Relaxed structures from a DFT study of interstitial H in amorphous In-Ga-Zn oxide (In:Ga:Zn = 2:1:1)

They can include metastable forms and reference structures, such as a clean host or a free molecule. Learned potentials proposed many of the starting structures, and made any amorphous part.

A periodic cell (Ga18HIn36O99Zn18, charge +1), relaxed in HSE06:
172
Lattice="12.9428 0 0 0 12.9428 0 0 0 12.9428" pbc="T T T"
O 8.742 11.634 0.026
O 9.203 4.001 0.141
O 1.844 2.651 0.17
O 7.009 8.896 0.245
O 2.483 12.503 0.412
In 12.359 9.291 0.53
O 10.092 0.981 0.623
O 9.976 8.663 0.708
In 3.648 1.342 0.809
Zn 5.488 10.097 0.797
O 12.257 2.963 0.874
In 1.424 6.296 0.886
Zn 7.032 7.119 0.903
Zn 8.528 9.948 0.958
In 5.001 4.911 1.071
O 3.656 9.512 1.28
O 11.217 11.253 1.265
O 6.09 11.788 1.416
Zn 2.612 11.184 1.804
Ga 0.911 2.894 1.912
Ga 8.78 4.564 1.892
Zn 9.406 12.389 1.924
In 7.108 2.067 1.979
O 10.76 5.207 2.037
O 12.423 7.743 1.977
O 0.829 10.291 2.048
O 5.495 6.83 2.082
In 10.837 2.103 2.157
O 6.775 4.198 2.197
O 8.326 6.377 2.222
O 1.011 4.731 2.283
In 10.309 7.259 2.256
O 5.103 1.722 2.36
Ga 12.395 11.525 2.629
O 2.401 2.023 2.679
O 3.808 4.675 2.748
O 9.024 2.934 2.777
O 2.288 7.059 2.785
O 8.463 10.676 2.828
O 7.826 0.353 2.929
In 4.145 8.172 2.984
O 0.339 0.078 3.121
Ga 6.799 11.645 3.083
Zn 12.13 4.664 3.345
In 0.936 8.63 3.263
O 10.576 0.388 3.397
O 12.434 2.727 3.448
O 5.442 9.819 3.43
O 3.1 12.113 3.435
Ga 2.236 5.3 3.544
In 6.47 5.805 3.678
Ga 2.016 0.579 3.762
In 4.305 2.996 3.787
O 11.676 10.52 3.97
O 10.132 7.813 4.282
In 9.661 10.084 4.486
In 8.902 0.98 4.629
O 2.802 9.213 4.571
O 0.022 5.743 4.665
O 5.06 7.154 4.704
In 12.165 0.972 4.792
In 4.153 10.949 4.815
O 6.071 12.07 4.767
Zn 6.199 8.732 4.895
O 5.48 4.415 5.05
O 2.62 4.465 5.103
O 0.235 8.601 5.13
Zn 11.719 7.277 5.209
O 7.31 2.248 5.271
O 7.895 5.596 5.257
O 1.331 1.359 5.36
O 4.111 1.789 5.428
O 7.952 9.216 5.387
Zn 5.854 0.949 5.533
O 8.855 11.975 5.594
Zn 8.726 7.373 5.676
Ga 12.463 10.352 5.744
O 10.471 1.695 5.804
Ga 7.094 3.978 5.899
O 12.651 12.196 6.026
In 4.129 5.791 6.17
Ga 2.022 8.635 6.221
Ga 0.624 5.656 6.422
O 2.158 6.766 6.439
O 5.442 9.884 6.361
O 10.793 9.863 6.372
O 3.144 11.893 6.393
In 2.508 2.796 6.456
In 7.19 11.051 6.528
Zn 1.428 12.701 6.605
O 12.08 6.684 7.044
O 0.79 9.794 7.138
Zn 10.139 11.501 7.065
O 5.949 12.887 7.377
O 0.914 4.16 7.502
O 5.351 6.95 7.529
Ga 10.009 1.649 7.568
O 3.69 4.215 7.613
O 8.641 7.667 7.62
O 6.876 4.307 7.724
Ga 4.928 8.723 7.72
O 3.151 8.973 7.737
Ga 4.092 12.745 7.706
O 2.712 1.151 7.923
Zn 12.597 8.33 7.936
O 8.214 1.765 8.048
O 8.571 10.717 8.209
O 10.441 12.935 8.215
O 10.466 3.255 8.265
In 7.233 6.338 8.314
Zn 5.208 3.617 8.647
Ga 6.851 0.836 8.823
Zn 2.272 4.821 8.842
Zn 10.645 6.439 8.821
Ga 9.179 9.054 8.755
Zn 8.586 3.593 8.882
O 0.008 1.636 8.967
O 10.928 8.516 9.008
In 2.088 10.281 8.979
O 3.963 11.522 9.042
O 5.918 9.536 9.074
In 12.247 3.674 9.177
H 5.449 10.388 9.175
O 8.971 5.515 9.317
O 5.461 1.859 9.414
O 0.405 11.48 9.374
Ga 1.779 1.474 9.491
O 12.256 5.695 9.601
O 0.808 8.564 9.604
In 11.884 0.02 9.707
Zn 9.066 12.129 9.792
O 6.637 6.812 10.247
O 1.606 3.175 10.294
In 12.227 9.871 10.324
O 7.301 12.729 10.252
O 2.466 5.897 10.367
O 4.719 4.24 10.482
O 10.675 11.213 10.52
O 8.67 8.828 10.612
O 7.788 3.343 10.734
O 2.327 0.368 10.793
O 10.069 0.722 10.805
In 0.548 6.846 10.836
In 4.113 12.098 11.022
In 4.717 6.228 11.058
In 6.543 8.944 11.057
O 11.392 3.333 11.196
O 2.549 10.655 11.161
In 8.041 5.374 11.308
In 5.88 2.507 11.421
O 4.563 8.202 11.4
In 2.856 4.032 11.749
O 11.727 8.295 11.662
O 12.706 0.337 11.764
Ga 9.909 8.102 11.819
O 5.651 10.807 11.773
Ga 1.3 12.101 11.894
In 9.25 2.196 11.955
In 0.1 2.346 11.975
O 4.979 0.63 12.142
O 9.724 6.317 12.069
O 0.032 10.743 12.148
In 2.975 9.021 12.303
O 0.171 5.455 12.421
In 10.785 12.269 12.395
In 6.893 12.481 12.449
O 6.374 5.709 12.591
In 11.168 4.828 12.744
O 1.277 8.008 12.664
O 7.341 1.641 12.865
O 4.507 3.161 12.905
O 3.317 5.726 12.934

A periodic cell (Ga18HIn36O99Zn18, charge +1), relaxed in r2SCAN:
172
Lattice="12.9428 0 0 0 12.9428 0 0 0 12.9428" pbc="T T T"
O 3.293 5.747 0.015
O 9.17 4.002 0.171
O 6.985 8.856 0.156
O 1.852 2.606 0.276
In 12.397 9.336 0.53
O 2.437 12.51 0.508
O 10.081 0.97 0.603
O 9.991 8.68 0.713
Zn 5.486 10.081 0.681
In 3.644 1.299 0.831
O 12.254 2.95 0.91
In 1.359 6.325 0.93
Zn 7.028 7.111 0.897
Zn 8.479 9.91 0.903
In 4.974 4.891 1.088
O 3.666 9.523 1.24
O 11.281 11.256 1.219
O 6.088 11.746 1.365
Ga 8.743 4.539 1.93
O 12.466 7.687 1.924
Zn 2.627 11.178 1.871
Zn 9.374 12.351 1.891
In 7.085 2.032 1.977
Ga 0.911 2.842 1.995
O 0.834 10.287 2.05
O 10.755 5.164 2.07
O 5.479 6.843 2.063
In 10.824 2.061 2.171
O 6.756 4.167 2.222
O 8.32 6.369 2.206
In 10.321 7.23 2.215
O 1.002 4.704 2.316
O 5.08 1.679 2.379
Ga 12.374 11.53 2.665
O 9.004 2.887 2.804
O 3.837 4.689 2.813
O 2.284 7.049 2.81
O 8.414 10.617 2.78
O 7.8 0.288 2.896
O 2.363 1.994 2.856
In 4.138 8.2 2.957
Ga 6.722 11.566 3.07
In 0.92 8.622 3.274
O 0.376 12.941 3.279
O 10.572 0.302 3.376
Zn 12.115 4.613 3.369
O 12.423 2.676 3.484
O 5.434 9.843 3.466
O 3.136 12.115 3.477
Ga 2.231 5.285 3.566
In 6.35 5.748 3.678
In 4.231 2.939 3.809
O 11.638 10.391 3.904
Ga 2.049 0.537 4.003
O 10.112 7.758 4.243
In 9.586 10.033 4.442
In 8.856 0.95 4.599
O 2.785 9.213 4.587
O 12.906 5.7 4.699
O 4.998 7.141 4.689
In 12.13 0.925 4.848
O 6.064 12.069 4.773
Zn 6.128 8.712 4.943
In 4.117 10.965 4.907
O 2.541 4.428 5.139
O 5.411 4.353 5.096
O 0.199 8.508 5.132
O 7.246 2.226 5.247
O 7.854 5.501 5.188
Zn 11.668 7.208 5.201
O 3.982 1.657 5.405
Zn 8.61 7.228 5.441
O 7.915 9.093 5.399
Zn 5.801 0.935 5.508
O 1.216 1.204 5.597
O 8.862 11.919 5.559
Ga 12.392 10.203 5.689
O 10.409 1.725 5.769
Ga 7.034 3.938 5.945
O 12.337 12.053 6.075
In 4.091 5.762 6.186
Ga 2.082 8.618 6.252
O 10.696 9.735 6.34
Ga 0.611 5.641 6.435
O 5.43 9.936 6.391
O 2.951 11.914 6.427
In 2.426 2.742 6.519
O 2.138 6.756 6.478
In 7.192 11.07 6.589
H 9.75 8.433 6.949
Zn 10.29 11.574 6.941
Zn 1.087 12.422 6.983
O 12.067 6.698 7.065
O 0.809 9.77 7.099
O 5.343 6.941 7.438
O 9.158 7.779 7.441
O 5.907 12.922 7.354
Ga 9.966 1.735 7.546
O 0.883 4.184 7.563
O 3.658 4.21 7.634
O 6.849 4.391 7.746
Ga 4.011 12.796 7.652
Ga 5.049 8.765 7.804
O 3.239 8.95 7.769
Zn 12.657 8.318 7.95
O 8.17 1.836 8.003
O 2.865 1.31 8.06
O 10.434 0.071 8.171
O 8.675 10.823 8.195
O 10.42 3.343 8.268
In 7.174 6.574 8.353
Zn 5.192 3.656 8.667
Zn 10.646 6.498 8.688
Ga 6.826 0.874 8.789
Zn 8.526 3.725 8.822
O 6.598 8.932 8.787
O 0.033 1.711 8.904
Zn 2.277 4.865 8.851
Ga 9.203 9.209 8.893
O 0.654 11.833 8.921
O 10.991 8.66 9.018
In 2.177 10.323 8.951
O 3.986 11.53 8.963
In 12.227 3.725 9.203
O 8.916 5.709 9.198
O 5.477 1.905 9.438
Ga 1.783 1.487 9.53
In 11.929 0.08 9.636
O 12.189 5.765 9.628
O 0.857 8.643 9.608
Zn 9.105 12.257 9.685
O 7.324 12.772 10.218
In 12.247 9.866 10.317
O 1.517 3.179 10.396
O 2.429 5.916 10.38
O 6.63 6.711 10.35
O 10.781 11.286 10.411
O 4.664 4.237 10.511
O 7.823 3.385 10.693
O 8.736 8.847 10.668
O 10.09 0.741 10.775
O 2.391 0.445 10.871
In 0.531 6.863 10.86
In 6.538 8.954 10.911
In 4.202 12.135 10.9
In 4.68 6.234 11.111
O 2.576 10.737 11.134
O 11.348 3.326 11.22
O 4.501 8.261 11.181
In 8.034 5.384 11.331
In 5.883 2.53 11.434
O 12.739 0.347 11.711
O 11.764 8.297 11.676
O 5.696 10.796 11.683
In 2.822 4.024 11.801
Ga 9.949 8.078 11.849
In 9.272 2.231 11.922
Ga 1.37 12.158 11.941
In 0.11 2.366 12.007
O 5.003 0.609 12.149
O 9.746 6.298 12.076
O 0.096 10.766 12.067
In 2.973 9.057 12.242
O 0.178 5.421 12.43
In 10.807 12.291 12.354
In 6.928 12.483 12.409
O 6.35 5.666 12.64
O 1.285 8.03 12.652
O 7.356 1.655 12.845
In 11.164 4.803 12.793
O 4.489 3.137 12.935
O 8.776 11.601 12.935

A periodic cell (Ga18HIn36O99Zn18, charge +1), relaxed in HSE06:
172
Lattice="12.9428 0 0 0 12.9428 0 0 0 12.9428" pbc="T T T"
O 3.293 5.707 0.013
O 8.775 11.617 0.004
O 9.198 3.984 0.171
O 6.984 8.856 0.165
O 1.865 2.601 0.268
In 12.417 9.331 0.537
O 2.457 12.505 0.503
O 10.082 0.975 0.614
O 9.959 8.653 0.73
Zn 5.487 10.083 0.681
In 3.653 1.296 0.802
O 12.271 2.925 0.907
In 1.369 6.309 0.917
Zn 7.026 7.105 0.906
Zn 8.479 9.921 0.915
In 4.987 4.876 1.071
O 3.666 9.516 1.233
O 11.311 11.241 1.19
O 6.104 11.743 1.364
Ga 8.755 4.544 1.916
O 12.468 7.704 1.929
Zn 2.627 11.173 1.872
Zn 9.356 12.381 1.897
In 7.089 2.043 1.964
Ga 0.914 2.843 1.986
O 10.771 5.171 2.054
O 5.472 6.827 2.066
O 0.838 10.27 2.075
In 10.823 2.078 2.168
O 6.757 4.164 2.207
O 8.335 6.359 2.195
In 10.329 7.223 2.221
O 5.08 1.686 2.347
O 1.018 4.702 2.317
Ga 12.373 11.509 2.656
O 9.006 2.9 2.787
O 3.861 4.657 2.796
O 2.297 7.039 2.796
O 8.414 10.647 2.792
O 7.784 0.32 2.913
O 2.357 1.992 2.852
In 4.144 8.194 2.953
Ga 6.728 11.595 3.072
In 0.934 8.596 3.277
O 0.351 12.937 3.264
O 10.55 0.336 3.377
Zn 12.124 4.611 3.375
O 12.416 2.674 3.477
Ga 2.273 5.27 3.538
O 5.405 9.838 3.471
O 3.111 12.109 3.487
In 6.328 5.729 3.67
In 4.239 2.914 3.791
O 11.601 10.419 3.905
Ga 2.018 0.533 3.975
O 10.111 7.765 4.235
In 9.573 10.039 4.447
In 8.859 0.96 4.608
O 2.785 9.204 4.596
O 12.858 5.703 4.722
O 4.994 7.13 4.677
In 12.125 0.926 4.835
O 6.052 12.066 4.769
Zn 6.107 8.72 4.948
In 4.111 10.965 4.899
O 5.404 4.352 5.084
O 2.538 4.454 5.132
O 0.187 8.537 5.117
O 7.833 5.509 5.168
Zn 11.664 7.226 5.216
O 7.261 2.231 5.267
O 4.009 1.696 5.415
Zn 8.61 7.231 5.42
O 7.906 9.095 5.379
Zn 5.813 0.936 5.526
O 1.22 1.218 5.573
O 8.842 11.927 5.568
Ga 12.379 10.218 5.675
O 10.415 1.699 5.786
Ga 7.026 3.95 5.933
O 12.351 12.063 6.051
In 4.084 5.769 6.178
Ga 2.078 8.629 6.262
O 10.691 9.752 6.335
Ga 0.603 5.653 6.436
O 5.436 9.944 6.404
O 2.973 11.927 6.413
In 2.437 2.753 6.502
O 2.131 6.769 6.477
In 7.191 11.068 6.585
Zn 10.272 11.579 6.947
H 9.711 8.45 6.954
Zn 1.102 12.432 6.956
O 12.068 6.717 7.08
O 0.801 9.773 7.096
O 5.345 6.953 7.418
O 9.129 7.798 7.443
O 5.907 12.924 7.364
Ga 9.981 1.728 7.562
O 0.882 4.19 7.556
O 3.658 4.221 7.62
O 6.849 4.393 7.733
Ga 4.007 12.802 7.653
Ga 5.041 8.771 7.81
O 3.233 8.969 7.782
O 2.861 1.323 8.049
O 8.19 1.823 8.024
Zn 12.633 8.348 7.955
O 10.454 0.064 8.189
O 8.659 10.816 8.202
O 10.429 3.338 8.272
In 7.149 6.567 8.36
Zn 5.188 3.664 8.663
Zn 10.645 6.498 8.693
Ga 6.833 0.872 8.794
Zn 8.526 3.724 8.817
Zn 2.274 4.853 8.849
O 6.572 8.917 8.816
Ga 9.178 9.2 8.905
O 0.703 11.891 8.893
O 0.023 1.721 8.951
O 10.968 8.664 9.037
In 2.159 10.335 8.957
O 3.968 11.548 8.967
In 12.222 3.723 9.212
O 8.896 5.716 9.18
O 5.5 1.919 9.439
Ga 1.784 1.468 9.526
In 11.952 0.065 9.647
O 12.192 5.755 9.633
O 0.832 8.657 9.622
Zn 9.123 12.266 9.693
O 7.341 12.78 10.223
O 6.613 6.696 10.348
O 1.544 3.159 10.403
O 2.426 5.911 10.38
In 12.218 9.83 10.364
O 10.815 11.299 10.434
O 4.667 4.243 10.511
O 7.831 3.39 10.705
O 8.723 8.839 10.682
O 10.104 0.746 10.796
O 2.393 0.429 10.869
In 0.54 6.848 10.854
In 6.528 8.943 10.929
In 4.202 12.12 10.901
In 4.674 6.225 11.123
O 2.597 10.722 11.129
O 11.383 3.324 11.226
O 4.51 8.239 11.237
In 8.022 5.387 11.313
In 5.894 2.521 11.424
O 12.747 0.331 11.723
O 11.744 8.29 11.713
O 5.704 10.796 11.678
In 2.842 4.002 11.79
In 9.267 2.225 11.931
Ga 9.929 8.063 11.874
Ga 1.382 12.148 11.943
In 0.123 2.349 12.004
O 5.01 0.598 12.131
O 9.734 6.279 12.051
O 0.144 10.729 12.066
In 2.966 9.054 12.244
O 0.159 5.444 12.44
In 10.802 12.309 12.366
In 6.928 12.477 12.403
O 6.355 5.664 12.637
O 1.299 8.007 12.645
O 7.354 1.649 12.841
In 11.165 4.8 12.78
O 4.507 3.125 12.913

A periodic cell (Ga18HIn36O99Zn18, charge -1), relaxed in r2SCAN:
172
Lattice="12.9428 0 0 0 12.9428 0 0 0 12.9428" pbc="T T T"
O 8.729 11.608 0.029
O 9.121 3.995 0.087
O 1.822 2.664 0.206
O 7.006 8.873 0.151
In 12.364 9.272 0.523
O 2.409 12.514 0.473
O 10.058 0.964 0.628
O 9.995 8.671 0.694
Zn 5.494 10.054 0.722
In 3.591 1.351 0.833
Zn 7.016 7.112 0.846
O 12.222 2.916 0.881
In 1.371 6.301 0.923
Zn 8.505 9.908 0.937
In 4.943 4.919 1.11
O 3.667 9.498 1.246
O 11.21 11.247 1.273
O 6.047 11.745 1.406
Zn 2.616 11.145 1.801
Ga 8.761 4.558 1.855
O 10.727 5.173 1.934
O 12.431 7.682 1.948
Zn 9.375 12.361 1.921
In 7.059 2.062 2.014
Ga 0.852 2.925 1.957
O 5.499 6.852 2.056
O 0.828 10.258 2.056
In 10.803 2.097 2.178
O 6.743 4.195 2.198
O 8.291 6.374 2.2
In 10.299 7.226 2.243
O 0.927 4.741 2.278
O 5.045 1.727 2.396
Ga 12.398 11.508 2.633
O 2.343 2.029 2.723
O 8.983 2.932 2.763
O 3.702 4.72 2.751
O 2.273 7.079 2.778
O 8.419 10.634 2.814
O 7.79 0.311 2.916
In 4.124 8.154 2.974
O 0.323 0.072 3.138
Ga 6.745 11.585 3.086
In 0.89 8.595 3.314
O 10.544 0.352 3.4
O 5.436 9.8 3.447
O 3.08 12.086 3.433
O 12.377 2.757 3.498
Zn 11.956 4.689 3.602
Ga 2.088 5.299 3.645
In 6.5 5.827 3.662
Ga 2.009 0.562 3.795
In 4.227 3.041 3.823
O 11.671 10.481 3.949
O 10.055 7.918 4.217
In 9.613 10.062 4.494
In 8.86 0.913 4.644
H 10.865 5.493 4.614
O 0.468 5.661 4.644
O 2.759 9.194 4.611
O 5.052 7.141 4.689
In 12.138 0.948 4.806
In 4.141 10.939 4.837
O 6.047 12.061 4.765
Zn 6.173 8.707 4.947
O 5.52 4.397 5.026
O 2.766 4.331 5.101
Zn 11.613 7.022 5.119
O 0.087 8.441 5.139
O 7.301 2.228 5.266
O 7.909 5.595 5.257
O 1.292 1.301 5.406
O 4.091 1.716 5.428
Zn 5.842 0.926 5.508
O 7.913 9.178 5.493
O 8.818 11.93 5.617
Zn 8.764 7.345 5.657
Ga 12.436 10.238 5.709
O 10.435 1.685 5.797
Ga 7.119 3.97 5.898
O 12.57 12.119 6.036
In 4.187 5.742 6.176
Ga 2.126 8.593 6.294
O 10.761 9.835 6.374
O 5.376 9.894 6.358
O 3.088 11.891 6.394
In 2.506 2.75 6.492
Ga 0.688 5.672 6.475
O 2.244 6.736 6.543
Zn 1.345 12.602 6.629
In 7.165 10.983 6.666
O 12.09 6.624 7.003
Zn 10.205 11.518 7.032
O 0.833 9.742 7.08
O 5.943 12.868 7.381
O 0.936 4.154 7.542
O 5.365 6.924 7.502
Ga 9.994 1.658 7.568
O 3.719 4.179 7.642
O 8.871 7.538 7.619
O 6.885 4.316 7.722
Ga 4.073 12.75 7.684
Ga 5.034 8.753 7.827
O 3.228 8.947 7.816
Zn 12.592 8.293 7.879
O 2.72 1.161 7.956
O 8.193 1.762 8.04
O 10.446 0.006 8.2
O 8.674 10.759 8.224
O 10.453 3.265 8.26
In 7.244 6.414 8.325
Zn 5.248 3.611 8.662
Zn 10.58 6.449 8.726
Ga 9.175 9.048 8.73
Ga 6.837 0.827 8.829
Zn 2.327 4.835 8.838
O 6.457 9.222 8.828
O 0.005 1.631 8.93
Zn 8.557 3.602 8.866
O 10.966 8.56 8.972
In 2.103 10.276 8.981
O 3.886 11.534 9.009
In 12.247 3.692 9.179
O 8.957 5.484 9.343
O 0.392 11.474 9.299
O 5.428 1.831 9.415
Ga 1.766 1.473 9.507
O 12.181 5.724 9.586
O 0.818 8.552 9.566
In 11.882 0.02 9.7
Zn 9.061 12.11 9.781
O 1.548 3.17 10.323
O 6.664 6.729 10.294
In 12.216 9.855 10.281
O 7.303 12.735 10.268
O 2.442 5.895 10.365
O 4.679 4.217 10.483
O 10.673 11.213 10.519
O 8.726 8.814 10.592
O 7.741 3.291 10.703
O 2.318 0.379 10.824
O 10.052 0.71 10.791
In 0.513 6.843 10.823
In 6.553 8.988 10.888
In 4.136 12.09 10.961
In 4.734 6.219 11.073
O 11.36 3.32 11.192
O 4.536 8.238 11.21
O 2.541 10.669 11.187
In 8.039 5.325 11.332
In 5.832 2.503 11.438
O 11.744 8.261 11.641
O 5.655 10.799 11.736
O 12.697 0.329 11.758
In 2.796 4.072 11.774
Ga 9.92 8.083 11.807
In 9.214 2.175 11.943
Ga 1.301 12.094 11.921
In 0.093 2.347 11.981
O 9.717 6.31 12.099
O 0.011 10.739 12.128
O 4.941 0.615 12.159
In 2.983 8.976 12.262
O 0.207 5.393 12.384
In 10.783 12.256 12.397
In 6.874 12.476 12.461
O 6.337 5.659 12.612
In 11.164 4.816 12.747
O 1.257 8.008 12.651
O 7.304 1.631 12.887
O 4.458 3.167 12.925
O 3.312 5.794 12.921

A periodic cell (Ga18HIn36O99Zn18, charge -1), relaxed in HSE06:
172
Lattice="12.9428 0 0 0 12.9428 0 0 0 12.9428" pbc="T T T"
O 8.717 11.625 0.042
O 9.138 3.986 0.071
O 1.822 2.668 0.173
O 6.998 8.879 0.169
In 12.372 9.263 0.525
O 2.424 12.513 0.462
O 10.05 0.972 0.64
O 9.963 8.646 0.709
Zn 5.489 10.062 0.741
In 3.596 1.353 0.819
O 12.23 2.893 0.875
In 1.401 6.278 0.902
Zn 7.004 7.111 0.856
Zn 8.504 9.92 0.948
In 4.948 4.901 1.105
O 3.662 9.495 1.248
O 11.217 11.243 1.257
O 6.057 11.751 1.415
Ga 8.774 4.567 1.832
Zn 2.608 11.145 1.801
Ga 0.852 2.927 1.937
O 10.728 5.187 1.902
Zn 9.371 12.381 1.932
In 7.058 2.073 2.01
O 12.414 7.712 1.962
O 5.49 6.832 2.062
O 0.822 10.253 2.074
In 10.8 2.112 2.176
O 6.74 4.194 2.187
O 8.293 6.365 2.197
O 0.941 4.739 2.264
In 10.299 7.224 2.259
O 5.044 1.746 2.379
Ga 12.39 11.496 2.627
O 2.336 2.018 2.682
O 8.983 2.949 2.737
O 3.701 4.701 2.736
O 2.282 7.074 2.761
O 8.425 10.663 2.828
O 7.786 0.344 2.936
In 4.13 8.141 2.978
O 0.303 0.07 3.122
Ga 6.763 11.622 3.088
In 0.908 8.579 3.301
O 10.531 0.388 3.404
O 5.411 9.788 3.45
O 3.063 12.085 3.436
O 12.372 2.759 3.487
Zn 11.975 4.695 3.591
Ga 2.095 5.294 3.635
In 6.501 5.813 3.652
Ga 1.989 0.564 3.757
In 4.235 3.044 3.814
O 11.635 10.528 3.961
O 10.047 7.927 4.219
In 9.611 10.063 4.502
H 10.866 5.526 4.573
O 0.486 5.665 4.635
O 2.77 9.186 4.615
In 8.868 0.918 4.661
O 5.066 7.129 4.68
In 12.141 0.948 4.792
In 4.141 10.936 4.82
O 6.04 12.06 4.758
O 5.526 4.398 5.015
Zn 6.158 8.717 4.951
O 2.781 4.342 5.093
Zn 11.631 7.054 5.115
O 0.089 8.483 5.109
O 7.904 5.596 5.241
O 7.32 2.229 5.287
O 1.306 1.326 5.368
O 4.111 1.749 5.425
Zn 5.848 0.929 5.515
O 7.909 9.191 5.479
O 8.803 11.939 5.629
Zn 8.75 7.352 5.661
Ga 12.44 10.262 5.702
O 10.451 1.649 5.818
Ga 7.12 3.978 5.89
O 12.62 12.132 6.008
In 4.192 5.748 6.169
Ga 2.131 8.604 6.297
O 5.385 9.901 6.373
O 10.774 9.854 6.375
O 3.118 11.896 6.371
In 2.523 2.762 6.474
Ga 0.704 5.681 6.466
O 2.256 6.747 6.525
Zn 1.388 12.644 6.588
In 7.165 10.982 6.651
O 12.115 6.638 6.986
O 0.827 9.732 7.082
Zn 10.173 11.509 7.053
O 5.94 12.868 7.391
O 0.943 4.156 7.523
O 5.367 6.931 7.487
Ga 10.006 1.643 7.586
O 3.724 4.184 7.63
O 8.82 7.55 7.628
O 6.891 4.319 7.712
Ga 4.074 12.735 7.683
Ga 5.028 8.754 7.834
O 3.224 8.96 7.825
O 2.704 1.151 7.931
Zn 12.565 8.307 7.883
O 8.209 1.748 8.059
O 8.647 10.746 8.231
O 10.458 12.935 8.226
O 10.464 3.251 8.267
In 7.226 6.407 8.333
Zn 5.25 3.618 8.659
Ga 6.839 0.824 8.834
Zn 2.327 4.8 8.848
Zn 10.575 6.452 8.778
Ga 9.138 9.037 8.754
Zn 8.562 3.595 8.867
O 6.421 9.21 8.873
O 0 1.627 8.978
O 10.935 8.551 8.988
In 2.079 10.264 8.992
O 3.848 11.547 9.017
In 12.25 3.688 9.175
O 8.944 5.481 9.338
O 0.372 11.445 9.327
O 5.442 1.84 9.415
Ga 1.774 1.463 9.498
O 12.2 5.718 9.573
O 0.792 8.548 9.58
In 11.889 0.006 9.723
Zn 9.068 12.115 9.796
O 1.6 3.164 10.291
O 6.651 6.705 10.294
In 12.201 9.846 10.307
O 7.314 12.747 10.277
O 2.442 5.886 10.368
O 4.686 4.22 10.485
O 8.705 8.807 10.616
O 10.676 11.22 10.551
O 7.739 3.289 10.717
O 2.305 0.358 10.812
O 10.062 0.724 10.817
In 0.525 6.832 10.817
In 6.535 8.982 10.916
In 4.124 12.077 10.966
In 4.736 6.208 11.09
O 11.416 3.334 11.184
O 2.551 10.652 11.187
In 8.03 5.32 11.323
O 4.544 8.212 11.276
In 5.832 2.492 11.43
O 11.726 8.271 11.661
O 5.648 10.804 11.743
O 12.695 0.313 11.775
In 2.817 4.051 11.756
Ga 9.906 8.076 11.828
Ga 1.302 12.082 11.922
In 9.184 2.159 11.962
In 0.096 2.325 11.978
O 4.935 0.608 12.142
O 9.716 6.294 12.06
O 0.042 10.71 12.137
In 2.978 8.977 12.275
O 0.187 5.427 12.391
In 10.766 12.271 12.412
In 6.862 12.471 12.462
O 6.342 5.654 12.616
In 11.164 4.819 12.726
O 1.271 7.989 12.654
O 7.288 1.623 12.892
O 4.467 3.155 12.91
O 3.318 5.754 12.915
